Relaxed structures: Ru3Hf on amorphous SiO2

The learned potential PET-MAD made the oxide and the electrode by melting and quenching. DFT then relaxed the atoms toward forces of 0.1 eV/Å.

A periodic stack of oxide and electrode (Hf19O68Ru58Si34), relaxed in r2SCAN:
179
Lattice="10.5 0 0 0 10.5 0 0 0 24.9393" pbc="T T T"
O 9.138 2.946 0.324
Si 6.668 5.173 0.382
Si 3.901 6.26 0.45
O 3.064 4.875 0.661
O 5.442 9.966 0.671
O 8.004 10.252 0.764
Si 4.119 0.416 0.896
O 0.713 5.874 0.91
O 5.415 6.005 0.899
Si 0.338 7.459 0.851
O 9.209 7.557 0.93
O 1.046 3.166 1.192
O 2.864 9.975 1.231
Si 1.658 4.67 1.443
O 3.352 7.372 1.447
O 7.839 5.295 1.488
Si 10.05 2.653 1.62
O 1.068 8.306 2.04
O 9.846 1.086 2.087
O 4.298 1.482 2.127
Si 8.449 6.673 2.055
Si 2.662 8.65 2.128
Si 8.382 0.332 2.239
O 7.373 1.538 2.62
O 9.58 3.618 2.833
O 7.25 7.437 2.809
O 1.839 4.758 3.054
O 9.649 6.477 3.102
O 5.753 3.439 3.272
O 8.186 9.741 3.448
Si 4.547 2.314 3.497
O 3.39 8.955 3.522
Si 6.886 2.396 3.894
Si 7.387 8.434 4.074
O 3.173 2.791 4.177
Si 2.02 3.93 4.435
Si 9.553 3.659 4.45
O 5.607 1.533 4.614
O 5.874 8.579 4.64
Si 9.802 6.613 4.692
O 8.163 2.832 4.789
O 0.585 3.174 4.875
Si 4.208 8.742 4.926
O 0.824 6.995 5.016
O 8.54 7.688 5.141
O 9.357 5.106 5.151
O 3.473 7.418 5.541
O 2.467 4.976 5.563
O 4.044 10.076 5.804
Si 2.135 6.565 6.067
Hf 5.184 0.823 6.944
Hf 8.598 7.834 7.528
Ru 9.902 10.329 7.548
Hf 0.217 2.376 7.862
Ru 5.515 3.474 7.93
Ru 7.328 10.118 7.872
Ru 9.846 4.977 8.02
Ru 8.061 2.158 8.14
Ru 2.873 3.657 8.081
Ru 0.964 6.835 8.093
Ru 7.422 4.947 8.158
Ru 5.855 7.183 8.225
Ru 3.689 6.293 8.541
Hf 2.048 10.158 8.651
Ru 4.82 9.531 8.84
Ru 4.159 1.928 9.534
Ru 10.314 8.575 9.609
Ru 6.421 0.727 9.9
Hf 1.487 4.83 9.851
Hf 9.237 0.459 9.96
Ru 1.661 1.863 9.983
Ru 2.32 7.926 9.964
Ru 7.447 8.478 9.993
Ru 4.402 4.429 10.079
Ru 6.947 3.295 10.186
Ru 6.594 5.893 10.232
Ru 9.549 3.237 10.285
Hf 9.193 6.169 10.333
Hf 4.795 7.866 10.903
Ru 3.569 10.482 11.101
Ru 1.068 9.959 11.47
Ru 0.66 7.396 11.913
Ru 6.629 9.884 12.043
Ru 8.047 1.703 12.123
Hf 5.457 1.929 12.133
Hf 2.85 3.222 12.1
Ru 3.014 6.089 12.126
Ru 8.196 4.463 12.234
Ru 9.004 9.209 12.205
Ru 0.485 4.588 12.332
Ru 5.545 4.728 12.335
Ru 7.051 7.106 12.329
Hf 0.141 1.872 12.42
Ru 2.674 8.581 12.858
Ru 9.387 6.473 13.342
Ru 2.414 0.666 13.621
Ru 4.788 10.008 13.627
Ru 4.86 7.302 13.694
Ru 0.405 9.287 13.948
Ru 4.487 2.38 14.437
Hf 7.197 3.321 14.433
Ru 4.011 4.887 14.352
Hf 1.525 6.324 14.482
Hf 7.389 0.479 14.594
Ru 9.774 4.224 14.572
Hf 7.773 8.221 14.58
Ru 6.682 5.817 14.777
Ru 9.881 1.447 14.851
Hf 1.83 3.076 15.068
Ru 3.044 8.756 15.306
Ru 3.81 0.585 15.929
Ru 9.397 6.433 15.986
Ru 5.502 9.102 15.962
Ru 1.291 0.062 16.089
Ru 4.435 6.645 16.125
Ru 9.399 9.296 16.303
Ru 6.122 1.633 16.526
Ru 0.951 7.934 16.542
Ru 2.541 5.274 16.716
Hf 5.11 3.991 16.76
Ru 7.853 4.289 16.763
Ru 10.447 3.948 16.869
Hf 9.008 1.597 17.267
Hf 7.019 6.79 17.3
Ru 7.292 9.693 17.431
Ru 1.363 1.942 17.525
Ru 0.734 6.004 17.991
O 7.127 1.07 18.522
O 9.235 1.803 19.442
O 2.199 1.818 19.483
O 6.63 7.095 19.533
Si 7.023 8.762 19.539
Si 0.405 1.988 19.724
Si 7.699 1.661 19.942
O 4.705 2.635 19.896
O 1.44 5.875 20.026
O 7.171 3.151 20.247
O 0.315 3.48 20.52
Si 3.301 2.214 20.578
O 5.425 5.079 20.607
O 5.922 9.519 20.598
Si 5.716 3.512 20.818
O 8.158 8.816 20.819
O 0.434 0.855 20.94
Si 1.449 4.476 21.032
Si 6.388 6.317 20.965
O 7.571 0.845 21.338
O 2.785 3.611 21.25
Si 1.681 6.838 21.384
O 3.182 7.376 21.399
O 7.814 5.77 21.499
O 3.6 1.099 21.697
O 0.688 8.05 21.684
Si 7.154 9.8 21.675
O 5.671 7.282 22.05
O 1.417 5.505 22.317
O 5.49 3.139 22.387
Si 0.32 0.676 22.519
Si 4.21 7.737 22.598
O 9.82 9.944 22.927
Si 3.297 0.266 23.044
O 7.931 2.978 22.985
Si 8.486 5.916 22.972
Si 10.325 8.398 23.025
O 4.032 9.309 22.973
O 9.099 7.381 23.082
O 1.703 0.136 23.153
O 10.434 2.122 23.166
O 9.601 4.773 23.33
O 6.968 9.531 23.276
Si 6.47 2.784 23.621
Si 9.352 3.201 23.679
O 3.85 6.809 23.87
O 7.237 5.845 23.979
O 6.414 1.306 24.175
O 0.734 8.104 24.348
O 3.777 1.069 24.381
Si 6.739 10.334 24.686
O 6.199 3.687 24.932

A periodic stack of oxide and electrode (Hf19O68Ru58Si34), relaxed in r2SCAN:
179
Lattice="10.5 0 0 0 10.5 0 0 0 27.0231" pbc="T T T"
O 1.794 7.013 0.154
O 6.339 7.207 0.279
O 4.891 4.978 0.612
Si 2.949 8.039 0.637
Si 4.621 3.413 0.917
O 8.739 3.547 1.001
O 6.092 2.743 1.062
Si 10.148 4.358 1.166
Si 5.378 6.375 1.277
O 7.04 9.537 1.341
O 0.963 3.457 1.454
O 4.043 7.256 1.54
O 2.375 9.261 1.516
Si 7.518 2.859 1.843
O 7.989 1.371 2.197
O 3.601 3.277 2.183
O 1.861 1.228 2.304
O 9.94 5.315 2.45
Si 2.058 2.82 2.454
Si 7.753 10.322 2.547
O 6.225 6.088 2.626
O 9.201 9.664 2.799
Si 2.235 10.234 2.787
O 7.208 3.692 3.198
O 3.575 10.387 3.684
Si 6.817 5.141 3.807
O 10.14 7.464 3.836
O 1.121 9.622 3.773
Si 9.765 5.92 3.931
O 6.858 10.189 3.872
O 1.759 3.326 3.972
Si 10.136 9.046 3.951
O 8.216 5.738 4.408
O 10.181 1.468 4.936
O 5.644 4.981 4.918
O 0.363 5.293 4.963
O 4.214 7.299 5.078
Si 1.617 4.323 5.234
Si 3.649 0.242 5.266
O 9.601 9.444 5.438
Si 6.477 10.381 5.431
O 5.145 0.835 5.524
O 3.041 4.958 5.629
O 2.381 1.187 5.674
Si 4.45 5.803 5.662
Si 9.346 0.445 5.976
Si 0.907 1.701 6.02
O 6.136 8.91 6.023
O 7.76 0.642 6.146
O 3.498 9.414 6.16
O 1.079 3.288 6.466
Si 4.705 8.148 6.474
O 4.985 6.42 7.107
O 10.452 0.915 7.173
Ru 3.959 9.535 8.28
Ru 8.311 7.299 8.405
Hf 0.603 3.521 8.796
Ru 3.875 7.193 9.202
Ru 6.312 5.905 9.255
Hf 1.584 8.802 9.288
Ru 6.132 3.319 9.45
Ru 10.098 6.022 9.395
Ru 2.729 1.038 9.461
Ru 6.195 8.662 9.473
Ru 0.112 0.84 9.608
Ru 5.33 0.813 9.592
Ru 3.746 3.274 9.6
Ru 2.257 5.335 9.599
Ru 8.903 9.238 9.621
Ru 7.805 0.843 9.988
Ru 8.409 4.357 10.229
Ru 3.969 9.45 10.809
Hf 8.076 6.933 11.029
Ru 1.494 2.635 11.117
Ru 0.163 7.991 11.139
Ru 9.382 2.5 11.241
Ru 5.147 7.024 11.298
Ru 6.262 2.115 11.646
Ru 3.532 4.769 11.582
Ru 6.193 4.754 11.597
Ru 2.552 7.222 11.57
Ru 1.611 10.491 11.577
Ru 3.778 1.584 11.708
Hf 0.45 5.101 11.796
Hf 6.585 9.601 11.843
Ru 9.566 10.301 11.82
Hf 8.186 4.551 13.385
Ru 9.703 6.91 13.381
Ru 6.977 7.089 13.399
Hf 7.908 1.473 13.458
Ru 2.464 3.664 13.47
Hf 3.856 8.618 13.524
Ru 0.931 8.934 13.467
Hf 0.229 2.289 13.568
Ru 4.528 5.994 13.588
Ru 5.228 0.374 13.84
Hf 5.165 3.232 13.809
Ru 8.622 9.458 13.879
Ru 1.846 6.505 14.191
Hf 2.723 0.912 14.399
Ru 0.189 4.735 14.876
Ru 0.314 0.207 15.337
Hf 6.736 8.455 15.549
Ru 6.014 5.805 15.613
Ru 9.824 8.194 15.637
Ru 6.729 0.966 15.7
Ru 7.033 3.553 15.716
Ru 8.603 5.979 15.797
Ru 1.948 8.755 15.753
Ru 9.172 2.146 15.897
Hf 3.171 4.648 15.862
Ru 3.967 7.237 15.987
Ru 4.405 2.187 16.305
Ru 1.444 2.74 16.291
Hf 4.471 9.98 16.727
Ru 8.674 10.241 16.771
Hf 1.027 6.523 17.024
Ru 9.693 4.132 17.16
Ru 2.173 0.43 17.316
Ru 5.258 4.444 17.752
Ru 5.566 7.137 17.825
Hf 6.824 2.181 17.931
Ru 0.377 9.056 17.884
Ru 6.682 9.473 18.032
Ru 7.596 4.979 18.07
Hf 8.527 7.621 18.083
Ru 3.015 8.287 18.081
Hf 10.459 1.245 18.211
Ru 3.252 5.719 18.345
Hf 3.171 2.644 18.425
Ru 1.225 4.376 18.631
O 8.597 6.224 19.588
Si 0.286 8.625 20.181
O 0.331 1.716 20.54
O 10.313 4.471 20.623
Si 9.589 5.976 20.833
O 0.29 7.058 20.876
O 1.44 9.65 20.97
O 9.404 9.103 21.06
Si 10.182 3.033 21.378
Si 1.102 0.581 21.593
O 8.646 2.638 21.572
O 8.622 5.905 22.148
O 2.327 1.504 22.171
O 6.113 2.364 22.166
O 7.83 0.194 22.324
Si 7.617 1.761 22.468
Si 9.192 9.819 22.474
O 3.249 6.786 22.637
O 6.123 7.013 22.65
O 10.452 0.344 22.731
O 0.473 3.162 22.79
O 2.89 4.169 22.937
Si 2.023 2.806 23.143
Si 7.361 6.064 23.157
Si 4.677 7.205 23.377
O 6.646 4.664 23.471
Si 6.224 3.142 23.635
Si 2.998 5.578 23.756
O 9.043 8.884 23.763
O 4.595 8.721 23.921
O 7.58 2.281 24.035
O 4.945 2.916 24.548
O 4.417 6.001 24.51
O 7.958 6.654 24.542
O 2.341 2.336 24.654
O 1.814 5.596 24.865
Si 8.977 7.835 24.978
O 4.091 0.486 25.199
Si 3.803 2.056 25.302
O 10.461 7.303 25.274
Si 4.584 9.469 25.352
Si 0.905 6.259 26.05
O 6.075 9.476 25.951
O 3.607 8.656 26.332
O 8.438 8.496 26.353
O 3.8 2.623 26.799
O 10.478 5.174 26.826
Si 6.978 8.668 27.015

A periodic stack of oxide and electrode (Hf19O68Ru58Si34), relaxed in r2SCAN:
179
Lattice="10.5 0 0 0 10.5 0 0 0 27.4744" pbc="T T T"
O 5.419 8.79 0.251
Si 9.323 7.826 0.981
O 2.978 0.597 1.077
O 7.758 8.224 1.156
O 10.095 9.185 1.347
O 6.67 0.303 1.403
Si 5.785 1.651 1.351
Si 6.468 9.171 1.438
O 6.44 3.132 1.743
O 9.853 6.679 1.989
O 0.659 0.828 2.054
O 4.083 4.54 2.161
O 2.022 6.337 2.216
Si 2.225 1.091 2.407
O 4.65 1.9 2.57
Si 10.203 10.176 2.579
Si 5.149 3.47 2.749
Si 3.4 5.822 2.909
Si 0.541 6.119 2.938
O 6.006 8.916 2.983
O 1.976 2.559 3.09
O 0.281 4.527 3.116
O 4.615 6.856 3.11
O 8.803 0.284 3.151
O 2.839 0.105 3.52
Si 0.721 3.212 3.925
O 0.334 9.483 3.899
Si 5.73 7.654 3.97
O 9.826 2.408 4.254
O 5.446 3.873 4.277
O 7.137 6.893 4.293
O 2.916 5.437 4.388
O 0.564 6.792 4.397
Si 8.79 1.172 4.506
O 7.222 1.397 4.858
Si 3.058 0.059 5.098
O 4.429 0.905 5.442
O 1.432 3.52 5.373
O 5.262 7.901 5.515
O 3.16 9.023 5.549
Si 0.317 9.872 5.463
Si 2.426 4.749 5.734
O 9.121 5.91 5.679
O 1.571 0.405 5.769
O 9.506 0.357 5.782
Si 7.575 6.411 5.81
Si 5.98 1.27 5.926
Si 5.394 4.14 5.888
Si 0.043 6.75 5.977
O 6.482 5.266 6.23
O 0.13 8.454 6.228
O 3.865 4.407 6.42
O 5.87 2.757 6.592
O 1.407 5.773 6.58
Si 4.186 8.4 6.67
O 7.601 7.546 6.984
O 6.288 0.27 7.133
Hf 10.021 1.483 8.197
Ru 9.605 7.52 8.227
Hf 4.913 0.681 8.731
Hf 1.002 5.498 8.749
Hf 6.657 7.94 8.784
Ru 3.939 8.652 8.863
Ru 1.426 8.232 8.95
Ru 7.513 0.057 9.071
Ru 2.149 2.707 9.116
Ru 2.152 0.24 9.158
Ru 6.976 2.822 9.245
Ru 8.645 5.768 9.524
Ru 3.564 5.609 9.566
Ru 10.128 9.934 9.633
Ru 9.829 3.572 9.684
Ru 4.516 3.373 9.8
Ru 6.121 5.49 9.82
Ru 8.505 1.541 10.803
Ru 10.277 7.52 10.812
Ru 5.587 9.907 10.919
Ru 4.77 7.565 10.985
Ru 8.122 9.219 11.117
Ru 3.499 1.177 11.172
Hf 0.725 1.83 11.23
Ru 1.966 9.231 11.193
Ru 7.654 3.979 11.345
Ru 2.195 6.708 11.265
Ru 2.496 3.91 11.425
Ru 5.867 2.088 11.522
Ru 7.543 6.855 11.514
Hf 10.427 5.052 11.901
Ru 10.204 9.908 12.233
Hf 5.027 5.17 12.296
Hf 7.568 0.744 13.148
Ru 9.244 3.127 13.215
Ru 3.398 8.013 13.176
Ru 3.873 2.775 13.305
Hf 6.085 8.303 13.346
Hf 2.244 0.117 13.448
Ru 4.878 0.362 13.386
Ru 2.429 5.559 13.544
Ru 6.629 3.414 13.618
Hf 0.611 7.687 13.737
Ru 1.384 3.007 13.876
Hf 8.029 5.823 13.948
Ru 8.552 8.839 13.996
Ru 10.281 0.987 14.061
Ru 0.05 5.042 14.811
Ru 4.668 6.332 14.921
Ru 3.008 1.476 15.445
Ru 5.568 1.895 15.368
Hf 4.14 9.196 15.584
Ru 6.941 10.232 15.618
Ru 5.987 4.453 15.746
Hf 8.444 2.815 15.76
Hf 2.975 4.325 15.892
Ru 1.324 9.497 15.862
Ru 2.05 7.006 15.976
Ru 9.552 0.037 16.12
Ru 9.559 7.644 16.057
Ru 6.863 7.763 16.082
Ru 0.725 2.394 16.632
Ru 8.077 5.634 16.588
Hf 0.067 5.06 17.402
Ru 6.587 1.309 17.55
Hf 4.757 6.527 17.524
Ru 4.833 3.128 17.576
Ru 5.638 9.371 17.648
Ru 3.636 0.764 17.669
Ru 3.077 8.633 17.846
Ru 9.155 1.791 17.975
Ru 7.3 3.736 17.972
Ru 0.513 8.072 18.05
Ru 2.434 3.205 18.143
Hf 8.361 9.32 18.227
Ru 2.324 5.86 18.3
Hf 1.064 0.231 18.402
O 8.052 9.658 20.157
Si 0.463 8.575 20.326
O 0.588 10.415 20.528
O 7.251 7.353 21.07
O 1.895 8.366 21.117
O 4.598 7.932 21.401
Si 8.207 8.664 21.404
O 2.917 5.995 21.481
O 9.791 8.259 21.481
O 5.457 5.415 21.587
O 1.143 2.17 21.725
Si 5.877 6.984 21.82
Si 3.051 7.583 21.844
Si 0.686 0.63 21.994
O 3.412 3.544 22.011
Si 4.005 5.028 22.221
Si 1.986 3.164 22.698
O 7.646 9.211 22.852
O 9.864 0.475 22.984
O 1.607 10.319 23.111
O 1.162 4.497 23.184
O 6.09 7.22 23.415
O 2.919 7.715 23.468
O 4.093 5.415 23.811
O 2.316 2.35 24.043
Si 6.97 8.396 24.09
Si 0.332 10.302 24.176
Si 3.373 6.653 24.613
Si 0.879 5.046 24.711
O 10.157 6.111 24.726
O 10.464 8.858 24.799
O 8.119 7.712 24.973
O 6.029 9.241 25.114
O 2.115 5.91 25.32
Si 9.664 7.534 25.346
O 0.526 0.916 25.357
Si 1.461 2.255 25.409
O 0.657 3.671 25.587
O 4.169 7.486 25.761
Si 4.852 8.903 26.195
O 3.783 10.142 26.207
O 2.575 2.077 26.544
O 9.731 7.429 26.955
Si 3.59 0.976 27.117
O 5.042 1.661 27.388
